Relaxed structures: Cr(110) on LiCl(110) (rock salt structure)

The metal film is strained to fit the substrate, and the learned potential PET-MAD placed it. DFT then relaxed the substrate's upper half and the film's two nearest planes, with the rest of the film rigid.

The interface (10 Cl, 24 Cr and 10 Li atoms), relaxed in r2SCAN+rVV10:
44
Lattice="0 5.0798 0 -7.184 0 0 0 0 26.4874" pbc="T T F"
Cl -3.6 2.537 5.5
Cl -0.008 2.537 5.5
Li -3.597 5.066 5.786
Li -0.005 5.066 5.786
Li -5.405 2.533 7.188
Li -1.813 2.533 7.188
Cl -5.394 5.078 7.337
Cl -1.802 5.078 7.337
Li -3.592 0 9.146
Li 0 0 9.146
Cl -3.592 2.54 9.146
Cl 0 2.54 9.146
Li -5.371 2.541 10.892
Li -1.796 2.539 10.883
Cl -5.388 5.079 10.879
Cl -1.789 5.078 10.883
Li -3.656 0.165 12.564
Li -7.12 4.899 12.578
Cl -0.047 2.433 12.742
Cl -3.498 2.63 12.703
Cr -0.677 0.8 15.04
Cr -3.078 1.619 15.005
Cr -5.493 2.491 15.046
Cr -0.693 3.377 15.011
Cr -3.106 4.183 15.016
Cr -5.474 5.028 15.091
Cr -4.272 0.797 17.125
Cr -6.68 1.659 17.139
Cr -1.887 2.497 17.114
Cr -4.277 3.328 17.132
Cr -6.681 4.19 17.132
Cr -1.887 5.034 17.101
Cr -0.688 0.8 19.222
Cr -3.083 1.647 19.223
Cr -5.477 2.494 19.222
Cr -0.688 3.34 19.223
Cr -3.083 4.187 19.222
Cr -5.477 5.034 19.223
Cr -4.28 0.8 21.305
Cr -6.675 1.647 21.305
Cr -1.885 2.494 21.305
Cr -4.28 3.34 21.305
Cr -6.675 4.187 21.305
Cr -1.885 5.034 21.305

The substrate's slab alone (10 Cl and 10 Li atoms), relaxed in r2SCAN+rVV10:
20
Lattice="0 5.0798 0 -7.184 0 0 0 0 26.4874" pbc="T T F"
Cl -3.6 2.537 5.5
Cl -0.008 2.537 5.5
Li -3.597 5.066 5.786
Li -0.005 5.066 5.786
Li -5.405 2.533 7.188
Li -1.813 2.533 7.188
Cl -5.394 5.078 7.337
Cl -1.802 5.078 7.337
Li -3.592 0 9.146
Li 0 0 9.146
Cl -3.592 2.54 9.146
Cl 0 2.54 9.146
Cl -5.391 0.001 10.953
Cl -1.799 0.001 10.953
Li -5.407 2.536 11.1
Li -1.815 2.536 11.1
Li -3.599 5.041 12.503
Li -0.007 5.041 12.503
Cl -3.608 2.545 12.787
Cl -0.016 2.545 12.787

The strained film alone (24 Cr atoms), relaxed in r2SCAN+rVV10:
24
Lattice="0 5.0798 0 -7.184 0 0 0 0 26.4874" pbc="T T F"
Cr -0.642 0.676 14.879
Cr -3.036 1.522 14.879
Cr -5.431 2.369 14.879
Cr -0.642 3.216 14.879
Cr -3.036 4.062 14.879
Cr -5.431 4.909 14.879
Cr -4.234 0.676 16.969
Cr -6.628 1.522 16.969
Cr -1.839 2.369 16.969
Cr -4.234 3.216 16.969
Cr -6.628 4.062 16.969
Cr -1.839 4.909 16.969
Cr -0.642 0.676 19.061
Cr -3.037 1.522 19.061
Cr -5.431 2.369 19.061
Cr -0.642 3.216 19.061
Cr -3.037 4.062 19.061
Cr -5.431 4.909 19.061
Cr -4.234 0.676 21.143
Cr -6.629 1.522 21.143
Cr -1.839 2.369 21.143
Cr -4.234 3.216 21.143
Cr -6.629 4.062 21.143
Cr -1.839 4.909 21.143
